Relaxed structures from a DFT study of these cases:
- Cl on S's site with added H near the interface of amorphous HfO2 on monolayer MoS2
- Cl on S's site near the interface of amorphous HfO2 on monolayer MoS2

They can include metastable forms and reference structures, such as a clean host or a free molecule. Learned potentials proposed many of the starting structures, and made any amorphous part.

A periodic cell (H9Hf46Mo16O96S32, charge -1), relaxed in HSE06+D3(BJ):
199
Lattice="12.6898 0 0 0 10.9897 0 0 0 19.6023" pbc="T T T"
S 1.51 1.466 1.529
S 4.659 1.475 1.55
S 7.822 1.462 1.51
S 11.027 1.47 1.52
S 6.241 4.21 1.542
S 9.434 4.192 1.518
S 12.616 4.2 1.522
S 11.02 6.939 1.492
S 1.513 6.952 1.527
S 7.822 6.959 1.521
S 3.103 9.719 1.537
S 9.432 9.719 1.507
S 12.627 9.708 1.489
S 3.089 4.213 1.57
S 4.651 6.983 1.581
S 6.249 9.714 1.555
Mo 9.427 0.546 3.034
Mo 12.606 0.537 3.047
Mo 9.422 6.036 3.033
Mo 12.606 6.039 3.047
Mo 1.505 8.788 3.049
Mo 11.028 8.787 3.013
Mo 3.078 0.554 3.083
Mo 6.253 0.553 3.076
Mo 1.495 3.29 3.083
Mo 4.673 3.297 3.097
Mo 7.844 3.294 3.053
Mo 11.02 3.298 3.063
Mo 3.081 6.046 3.096
Mo 6.255 6.045 3.076
Mo 4.672 8.804 3.099
Mo 7.849 8.792 3.058
S 10.999 6.96 4.549
S 1.468 1.447 4.597
S 10.999 1.448 4.586
S 4.669 1.462 4.628
S 7.858 1.459 4.577
S 3.083 4.21 4.635
S 6.277 4.214 4.612
S 9.428 4.218 4.591
S 12.593 4.224 4.601
S 1.484 6.965 4.605
S 4.679 6.963 4.628
S 7.858 6.961 4.593
S 3.067 9.708 4.618
S 6.278 9.712 4.624
S 9.455 9.694 4.564
S 12.605 9.685 4.56
H 11.334 7.34 6.893
H 7.385 2.293 7.114
H 8.317 0.493 7.231
O 2.451 1.915 7.209
O 9.141 0.003 7.335
O 12.202 2.551 7.274
O 11.84 10.539 7.253
H 6.276 5.438 7.373
O 12.17 7.44 7.357
O 6.634 6.319 7.547
O 3.544 6.705 7.516
Hf 10.855 1.212 7.635
O 5.146 3.958 7.65
O 1.549 4.746 7.583
H 8.581 2.639 7.662
O 4.224 9.712 7.848
O 9.487 2.804 8.038
O 1.818 9.664 7.976
Hf 3.502 4.859 8.207
Hf 2.956 0.376 8.31
O 4.975 0.999 8.29
Hf 1.109 2.825 8.334
O 11.041 5.013 8.401
O 7.498 9.017 8.446
Hf 12.56 9.209 8.433
Hf 6.183 2.584 8.579
Hf 0.092 5.795 8.595
Hf 3.196 8.169 8.709
Hf 5.882 10.171 8.887
O 1.252 7.463 9.136
Hf 7.15 7.103 9.222
O 7.386 0.632 9.255
O 1 1.082 9.298
O 9.002 6.351 9.415
O 10.611 8.768 9.365
Hf 9.066 10.082 9.366
O 10.577 0.588 9.519
O 3.01 3.244 9.51
O 7.427 4.189 9.464
Hf 9.559 4.322 9.534
O 5.235 8.06 9.608
O 0.676 4.229 9.989
O 3.53 5.672 10.075
O 3.074 0.078 10.321
O 0.374 9.654 10.381
O 12.121 6.51 10.453
O 5.834 2.5 10.587
O 11.101 3.156 10.568
O 8.38 8.521 10.81
O 5.701 10.549 10.809
Hf 10.128 7.291 10.904
O 3.018 8.236 10.866
O 6.469 6.161 10.98
O 8.517 2.62 11.088
Hf 1.093 0.468 11.201
Hf 0.816 7.879 11.221
Hf 10.261 1.544 11.325
Hf 2.736 4.035 11.34
O 8.831 10.906 11.28
Hf 7.042 1.055 11.385
O 10.189 5.293 11.373
Hf 4.584 6.835 11.369
Hf 6.788 4.117 11.475
Hf 12.113 4.659 11.63
Hf 3.958 10.093 11.85
O 1.415 5.531 11.974
O 1.714 2.297 12.051
O 4.766 4.465 12.145
O 11.549 8.218 12.109
O 11.999 0.751 12.234
O 5.228 8.533 12.457
O 2 10.23 12.513
Hf 8.203 9.294 12.726
O 6.751 2.437 13.035
O 8.09 4.68 13.015
O 9.198 7.385 12.963
O 4.444 0.51 13.094
O 1.417 7.893 13.086
O 3.694 6.584 13.243
O 7.09 10.887 13.15
O 9.763 1.673 13.31
O 12.257 3.591 13.357
O 9.89 9.821 13.511
O 2.706 4.033 13.603
O 12.129 6.161 13.69
Hf 1.71 6.078 14.014
Hf 10.98 7.946 14.032
Hf 11.125 0.343 14.146
Hf 1.262 2.596 14.115
Hf 8.471 3.016 14.239
O 5.959 5.993 14.19
Hf 5.016 7.814 14.343
Hf 5.832 0.888 14.407
Hf 4.553 4.517 14.383
Hf 8.002 6.281 14.379
O 7.164 8.328 14.396
Hf 1.54 9.452 14.408
O 12.189 9.572 14.542
O 1.632 0.535 14.667
O 3.497 9.092 14.848
O 4.729 2.536 15.068
O 9.95 6.205 15.131
Hf 11.504 4.787 15.186
O 12.388 1.765 15.332
O 0.871 4.542 15.309
O 10.125 3.285 15.436
O 1.301 7.527 15.417
O 7.479 1.79 15.507
O 7.774 4.535 15.49
O 3.319 5.73 15.509
O 5.676 10.267 15.626
O 10.134 0.535 15.82
O 9.887 8.726 15.891
O 2.213 2.594 16.076
O 5.191 7.8 16.378
O 11.934 6.507 16.484
O 7.793 6.938 16.473
O 5.24 4.51 16.568
Hf 7.031 8.907 16.591
Hf 1.24 0.724 16.707
O 1.593 9.676 16.661
Hf 3.841 9.501 16.853
Hf 11.179 2.08 17.023
Hf 4.193 2.477 17.038
Hf 10.121 7.128 17.112
O 11.787 4.059 17.153
O 8.03 10.531 17.175
O 3.303 0.535 17.259
Hf 1.179 3.978 17.276
Hf 7.153 5.068 17.305
Hf 0.772 7.713 17.274
O 12.027 0.132 17.403
Hf 3.748 5.965 17.446
Hf 10.215 10.191 17.366
Hf 7.709 1.562 17.469
O 3.009 7.9 17.804
O 5.758 1.579 17.854
O 1.581 5.905 17.873
O 11.56 8.476 17.937
O 0.516 2.209 17.997
O 3.202 3.978 18.032
O 7.782 3.438 18.118
O 5.592 9.483 18.132
O 9.701 1.279 18.184
O 9.115 5.665 18.216
O 8.912 8.517 18.266
O 5.615 6.04 18.513
H 5.775 10.365 18.477
H 9.485 4.887 18.641
H 5.763 6.769 19.118
H 8.779 8.347 19.199

A periodic cell (H9Hf46Mo16O96S32, net moment 1 μB), relaxed in HSE06+D3(BJ):
199
Lattice="12.6898 0 0 0 10.9897 0 0 0 19.6023" pbc="T T T"
S 7.803 1.376 1.547
S 9.41 4.112 1.547
S 10.999 6.861 1.53
S 12.603 9.621 1.531
S 1.488 1.379 1.566
S 4.639 1.385 1.588
S 11.002 1.383 1.557
S 3.068 4.125 1.605
S 6.219 4.127 1.573
S 12.597 4.117 1.555
S 1.494 6.866 1.565
S 4.631 6.889 1.615
S 7.802 6.876 1.558
S 3.081 9.629 1.579
S 6.228 9.623 1.597
S 9.41 9.632 1.557
Mo 3.055 0.467 3.122
Mo 6.233 0.467 3.113
Mo 9.404 0.464 3.075
Mo 12.583 0.454 3.083
Mo 1.473 3.203 3.117
Mo 4.653 3.211 3.13
Mo 7.82 3.211 3.084
Mo 10.997 3.218 3.089
Mo 3.06 5.957 3.131
Mo 6.234 5.958 3.11
Mo 9.402 5.952 3.065
Mo 12.584 5.954 3.08
Mo 1.482 8.7 3.088
Mo 4.65 8.71 3.136
Mo 7.827 8.705 3.1
Mo 11.006 8.702 3.057
S 1.448 1.364 4.629
S 7.834 1.382 4.606
S 10.982 1.375 4.611
S 6.258 4.126 4.639
S 9.408 4.134 4.618
S 12.57 4.139 4.627
S 1.462 6.875 4.638
S 7.839 6.87 4.625
S 10.979 6.869 4.582
S 3.047 9.617 4.649
S 9.433 9.613 4.605
S 12.583 9.603 4.595
S 4.648 1.378 4.657
S 3.061 4.122 4.663
S 4.659 6.87 4.659
S 6.255 9.622 4.658
H 7.375 2.326 7.034
H 11.248 7.364 7.004
O 2.451 1.946 7.182
O 12.206 2.569 7.239
O 11.845 10.56 7.223
O 9.158 0.027 7.323
H 8.335 0.523 7.252
O 12.139 7.472 7.344
H 6.272 5.465 7.389
O 6.645 6.346 7.526
O 3.548 6.727 7.511
H 8.599 2.675 7.61
O 1.555 4.776 7.56
Hf 10.871 1.227 7.652
O 5.15 3.984 7.652
O 4.229 9.75 7.824
O 9.491 2.821 8.013
O 1.822 9.701 7.95
Hf 3.503 4.88 8.215
Hf 2.961 0.415 8.299
O 4.98 1.036 8.273
Hf 1.105 2.858 8.319
O 11.033 5.052 8.361
O 7.503 9.047 8.431
Hf 12.566 9.237 8.421
Hf 6.206 2.608 8.571
Hf 0.091 5.821 8.582
Hf 3.196 8.207 8.687
Hf 5.886 10.205 8.87
O 1.251 7.499 9.107
O 7.391 0.672 9.229
Hf 7.156 7.132 9.21
O 0.992 1.111 9.277
O 10.616 8.79 9.349
O 7.44 4.211 9.444
O 9.005 6.381 9.403
Hf 9.072 10.098 9.363
O 10.589 0.598 9.524
O 2.994 3.265 9.504
Hf 9.568 4.353 9.512
O 5.239 8.093 9.588
O 0.641 4.256 9.941
O 3.543 5.683 10.081
O 3.074 0.114 10.306
O 12.131 6.536 10.442
O 0.378 9.685 10.365
O 11.095 3.174 10.545
O 5.837 2.531 10.569
O 3.021 8.268 10.837
O 8.385 8.546 10.798
O 5.705 10.579 10.791
Hf 10.136 7.313 10.898
O 6.467 6.184 10.961
O 8.513 2.644 11.082
Hf 1.093 0.502 11.186
Hf 0.819 7.913 11.203
Hf 10.26 1.57 11.322
Hf 4.589 6.884 11.347
O 8.826 10.933 11.267
Hf 7.042 1.084 11.38
Hf 2.782 4.049 11.355
O 10.198 5.314 11.352
Hf 6.802 4.143 11.467
Hf 12.124 4.674 11.611
Hf 3.962 10.134 11.84
O 1.722 2.324 12.041
O 1.429 5.521 11.959
O 11.556 8.247 12.096
O 12.003 0.78 12.226
O 4.784 4.46 12.153
O 5.225 8.569 12.449
O 2.001 10.258 12.496
Hf 8.21 9.321 12.718
O 6.759 2.462 13.027
O 8.098 4.707 13.009
O 9.206 7.41 12.953
O 4.452 0.554 13.075
O 1.429 7.913 13.064
O 7.092 10.91 13.14
O 3.703 6.603 13.216
O 9.768 1.698 13.305
O 12.261 3.612 13.345
O 9.896 9.847 13.503
O 2.723 4.049 13.605
O 12.14 6.185 13.673
Hf 1.721 6.098 13.995
Hf 10.991 7.97 14.02
Hf 11.132 0.367 14.138
Hf 1.269 2.618 14.106
Hf 8.48 3.044 14.235
O 5.968 6.014 14.186
Hf 5.016 7.829 14.33
Hf 5.84 0.917 14.398
Hf 4.57 4.532 14.38
Hf 8.01 6.308 14.373
O 7.167 8.354 14.385
Hf 1.549 9.475 14.392
O 12.198 9.595 14.532
O 1.642 0.559 14.659
O 3.509 9.122 14.834
O 4.744 2.56 15.077
O 9.957 6.23 15.121
Hf 11.515 4.811 15.169
O 12.398 1.789 15.328
O 0.881 4.565 15.296
O 10.133 3.31 15.431
O 1.319 7.551 15.397
O 7.485 1.818 15.501
O 7.782 4.563 15.49
O 3.338 5.762 15.495
O 5.683 10.306 15.627
O 10.142 0.564 15.815
O 9.897 8.753 15.886
O 2.224 2.617 16.073
O 5.201 7.832 16.366
O 11.944 6.538 16.46
O 7.803 6.97 16.472
O 5.25 4.537 16.581
Hf 7.038 8.942 16.571
O 1.604 9.699 16.648
Hf 1.249 0.748 16.699
Hf 3.848 9.527 16.84
Hf 11.188 2.108 17.015
Hf 4.202 2.498 17.043
O 11.797 4.088 17.144
Hf 10.132 7.151 17.101
O 8.04 10.557 17.178
O 3.31 0.559 17.264
Hf 1.187 4.003 17.265
Hf 7.159 5.1 17.301
Hf 0.783 7.737 17.253
O 12.037 0.158 17.402
Hf 3.758 5.99 17.435
Hf 10.227 10.216 17.355
Hf 7.718 1.592 17.46
O 3.022 7.927 17.802
O 5.77 1.605 17.869
O 1.589 5.931 17.864
O 11.577 8.494 17.935
O 0.526 2.236 17.997
O 3.21 4.004 18.037
O 7.785 3.469 18.124
O 5.603 9.508 18.132
O 9.71 1.313 18.186
O 9.131 5.692 18.223
O 8.939 8.544 18.271
O 5.626 6.101 18.52
H 5.787 10.4 18.452
H 9.505 4.887 18.587
H 5.786 6.926 18.984
H 8.827 8.371 19.205

A periodic cell (H8Hf46Mo16O96S32), relaxed in r2SCAN+rVV10:
198
Lattice="12.6898 0 0 0 10.9897 0 0 0 19.6023" pbc="T T T"
S 1.406 1.468 1.524
S 4.557 1.476 1.533
S 7.725 1.469 1.5
S 10.926 1.475 1.523
S 6.141 4.208 1.518
S 9.341 4.191 1.506
S 12.517 4.198 1.514
S 10.925 6.941 1.467
S 1.414 6.955 1.507
S 4.546 6.981 1.55
S 7.725 6.958 1.488
S 3.001 9.725 1.517
S 6.144 9.725 1.535
S 9.334 9.737 1.493
S 12.53 9.716 1.471
S 2.983 4.211 1.556
Mo 9.325 6.041 3.031
Mo 7.74 8.791 3.046
Mo 10.935 8.785 3.01
Mo 12.505 0.536 3.064
Mo 2.978 0.554 3.093
Mo 6.152 0.559 3.084
Mo 9.32 0.561 3.057
Mo 1.396 3.292 3.1
Mo 4.573 3.299 3.099
Mo 7.744 3.302 3.059
Mo 10.922 3.304 3.083
Mo 2.983 6.048 3.097
Mo 6.155 6.049 3.066
Mo 12.509 6.042 3.052
Mo 1.408 8.789 3.051
Mo 4.572 8.805 3.095
S 1.369 1.445 4.632
S 7.742 1.478 4.629
S 10.898 1.451 4.631
S 6.175 4.225 4.628
S 9.325 4.231 4.619
S 12.497 4.234 4.637
S 1.391 6.966 4.63
S 4.585 6.965 4.642
S 7.754 6.965 4.603
S 10.9 6.961 4.57
S 2.972 9.704 4.642
S 6.176 9.71 4.643
S 9.346 9.682 4.559
S 12.506 9.676 4.582
S 4.569 1.466 4.655
S 2.992 4.216 4.666
H 9.015 10.211 6.667
H 11.292 7.365 6.936
O 2.46 1.948 7.194
O 12.158 2.57 7.293
O 11.951 10.594 7.268
H 6.287 5.449 7.38
O 12.152 7.446 7.369
O 9.204 10.836 7.377
O 3.595 6.682 7.509
Hf 10.844 1.19 7.574
O 1.56 4.747 7.584
O 6.647 6.331 7.566
O 5.221 3.918 7.67
O 4.284 9.734 7.827
O 1.88 9.67 7.969
O 9.256 2.639 8.15
Hf 3.542 4.822 8.184
Hf 3.003 0.406 8.289
O 5.028 1.056 8.259
Hf 1.101 2.824 8.337
O 11.033 4.938 8.367
O 7.54 9.036 8.44
Hf 12.632 9.214 8.432
H 8.708 1.949 8.589
Hf 0.087 5.785 8.573
Hf 6.29 2.6 8.689
Hf 3.251 8.164 8.69
Hf 5.94 10.229 8.828
O 1.289 7.444 9.103
O 7.439 0.805 9.173
Hf 7.173 7.116 9.241
O 1.035 1.075 9.291
O 9.041 6.36 9.405
O 10.663 8.771 9.378
Hf 9.125 10.039 9.385
O 10.559 0.608 9.483
O 3.018 3.23 9.501
O 7.417 4.254 9.505
Hf 9.57 4.324 9.556
O 5.266 8.079 9.6
O 0.688 4.227 9.983
O 3.587 5.661 10.05
O 3.139 0.103 10.292
O 12.125 6.5 10.427
O 0.427 9.647 10.379
O 5.799 2.539 10.579
O 11.123 3.153 10.567
O 3.043 8.24 10.85
O 8.409 8.521 10.807
O 5.798 10.575 10.759
Hf 10.152 7.286 10.924
O 6.516 6.214 11.029
O 8.527 2.635 11.065
Hf 1.136 0.474 11.199
Hf 0.847 7.851 11.201
Hf 10.292 1.54 11.318
Hf 2.765 4.046 11.326
O 8.816 10.928 11.259
Hf 7.063 1.096 11.434
O 10.199 5.279 11.375
Hf 4.602 6.853 11.365
Hf 6.799 4.178 11.519
Hf 12.139 4.657 11.632
Hf 4.021 10.114 11.814
O 1.449 5.559 11.947
O 1.743 2.307 12.042
O 4.79 4.498 12.145
O 11.582 8.222 12.101
O 12.027 0.743 12.211
O 5.285 8.565 12.444
O 2.081 10.26 12.508
Hf 8.215 9.304 12.728
O 4.536 0.554 13.024
O 6.763 2.482 13.029
O 8.132 4.699 13.013
O 9.227 7.39 12.962
O 1.431 7.92 13.07
O 3.712 6.629 13.235
O 7.149 10.927 13.183
O 9.782 1.685 13.298
O 12.281 3.585 13.353
O 9.917 9.835 13.486
O 2.737 4.053 13.596
O 12.155 6.16 13.658
Hf 1.743 6.098 14.006
Hf 11.018 7.952 14.035
Hf 11.15 0.356 14.146
Hf 1.299 2.609 14.115
Hf 8.502 3.032 14.25
O 5.983 6.003 14.184
Hf 5.045 7.838 14.339
Hf 5.852 0.897 14.435
Hf 4.582 4.523 14.404
Hf 8.026 6.3 14.383
O 7.195 8.348 14.399
Hf 1.577 9.474 14.394
O 12.218 9.587 14.546
O 1.678 0.559 14.657
O 3.53 9.12 14.842
O 4.744 2.539 15.074
O 9.971 6.199 15.122
Hf 11.531 4.795 15.175
O 12.415 1.775 15.331
O 0.9 4.564 15.303
O 10.15 3.288 15.442
O 1.353 7.545 15.406
O 7.5 1.805 15.505
O 7.791 4.542 15.49
O 3.346 5.744 15.509
O 5.694 10.278 15.628
O 10.149 0.549 15.812
O 9.89 8.738 15.876
O 2.243 2.617 16.08
O 11.963 6.556 16.426
O 5.22 7.802 16.372
O 7.824 6.941 16.467
O 5.268 4.517 16.573
Hf 7.073 8.909 16.598
Hf 1.261 0.741 16.706
O 1.614 9.695 16.652
Hf 3.87 9.523 16.853
Hf 11.202 2.103 17.027
Hf 4.214 2.494 17.053
Hf 10.143 7.135 17.099
O 11.808 4.096 17.151
O 8.053 10.55 17.167
O 3.327 0.551 17.265
Hf 1.205 4.003 17.276
Hf 7.177 5.08 17.311
Hf 0.796 7.742 17.262
O 12.05 0.142 17.398
Hf 3.778 5.995 17.448
Hf 10.235 10.203 17.363
Hf 7.732 1.578 17.473
O 3.039 7.926 17.805
O 5.781 1.585 17.858
O 1.597 5.934 17.863
O 11.571 8.489 17.932
O 0.531 2.232 17.997
O 3.228 4.004 18.044
O 7.806 3.452 18.133
O 5.628 9.475 18.131
O 9.727 1.296 18.188
O 9.149 5.673 18.208
O 8.906 8.521 18.245
O 5.651 6.083 18.508
H 5.819 10.351 18.501
H 9.527 4.889 18.625
H 5.814 6.867 19.047
H 8.768 8.328 19.178
